Relaxed structures from a DFT study of the reaction O-AlCl2* + H2O → O-AlCl(OH)* + HCl (co-reactant's ligand exchange; following O-H* + AlCl3 → O-AlCl2* + HCl; the grafted Al is bonded to one O and one OH of the surface) on amorphous InGaZnO4 with 6.9 OH per nm²

They can include metastable forms and reference structures, such as a clean host or a free molecule. Learned potentials proposed many of the starting structures, and made any amorphous part.

A slab (AlClGa12H14In12O56Zn12), relaxed in r2SCAN+rVV10 with the first 49 atoms held:
108
Lattice="10.829 0 0 0.3179 10.7511 0 0 0 27.5" pbc="T T F"
H 6.159 1.301 6.038
H 9.985 6.903 6
O 6.706 1.677 6.732
H 1.831 8.44 6.737
O 10.09 6.826 6.95
O 8.868 9.608 7.05
H 6.772 5.285 7.134
O 2.513 8.651 7.381
H 3.297 10.146 7.561
Zn 3.717 7.121 7.902
Zn 6.086 3.032 8.03
O 6.423 4.947 7.963
O 2.601 5.678 8.016
In 7.698 0.346 8.124
Zn 0.766 6.134 8.088
Ga 9.493 8.29 8.071
O 3.888 10.652 8.162
O 5.386 7.717 8.442
O 4.489 2.702 9.114
O 0.259 7.92 9.051
O 1.716 3.176 9.243
Zn 1.709 9.127 9.236
Ga 4.83 9.322 9.173
O 7.258 2.042 9.269
In 2.622 1.39 9.402
H 9.552 5.044 9.396
O 10.501 5.272 9.447
O 6.345 10.305 9.376
O 8.415 7.617 9.45
In 3.377 4.463 9.578
In 6.727 6.307 9.645
O 9.246 10.389 9.787
O 0.994 0.127 9.881
O 3.435 8.629 10.243
In 5.629 1.426 10.6
O 8.09 4.944 10.619
O 4.987 5.459 10.582
Ga 10.218 0.599 10.681
O 9.913 2.411 10.734
Zn 8.079 2.971 10.749
In 10.23 7.105 10.838
In 7.68 9.351 10.783
In 0.573 3.853 10.89
O 3.678 0.929 11.12
O 2.184 5.177 11.183
Zn 4.381 7.154 11.381
O 6.287 7.765 11.385
O 6.467 2.804 11.964
Zn 2.419 8.977 11.968
O 0.554 8.532 11.843
O 6.56 0.07 11.982
O 10.428 5.542 12.2
O 1.529 2.356 12.266
Zn 5.686 4.577 12.286
Ga 8.702 4.997 12.424
O 8.75 8.298 12.449
O 9.985 0.356 12.533
Ga 2.912 1.214 12.836
O 3.296 7.357 12.893
Ga 7.089 7.536 13.064
Ga 10.255 9.334 13.063
O 8.924 3.336 13.181
O 7.195 5.714 13.21
In 2.276 5.447 13.27
O 2.974 10.17 13.327
In 6.518 1.263 13.619
In 10.743 2.191 13.61
O 4.237 4.645 13.617
O 4.398 1.686 13.891
O 6.004 8.416 14.217
Zn 4.1 8.609 14.18
O 0.976 4.065 14.58
Ga 4.719 3.299 14.736
O 1.243 6.664 14.701
O 1.444 1.304 14.831
O 10.724 9.526 14.808
O 6.554 3.002 14.942
Ga 8.323 3.483 14.962
Zn 1.788 10.168 15.009
O 7.349 0.009 15.068
H 1.797 7.315 15.183
O 9.466 2.107 15.422
O 9.146 5.025 15.501
Zn 9.15 0.238 15.713
Ga 0.242 5.446 15.744
O 2.844 8.664 15.686
Ga 6.87 9.213 15.665
O 8.282 8.093 15.956
In 1.654 2.735 16.276
O 3.748 3.287 16.325
Zn 10.255 8.55 16.515
H 3.374 8.863 16.473
Ga 8.509 6.388 16.625
H 3.822 4.1 16.841
O 5.477 9.342 16.817
H 10.126 2.279 16.933
O 10.329 6.719 16.982
O 1.362 4.679 17.126
O 10.306 10.285 17.319
H 5.487 10.132 17.365
O 7.159 5.669 17.549
O 10.844 2.209 17.615
Cl 2.361 0.472 17.821
H 0.944 4.75 17.991
H 6.632 6.335 17.999
Al 0.138 0.559 18.309
O 10.735 0.342 19.974
H 0.489 0.682 20.65
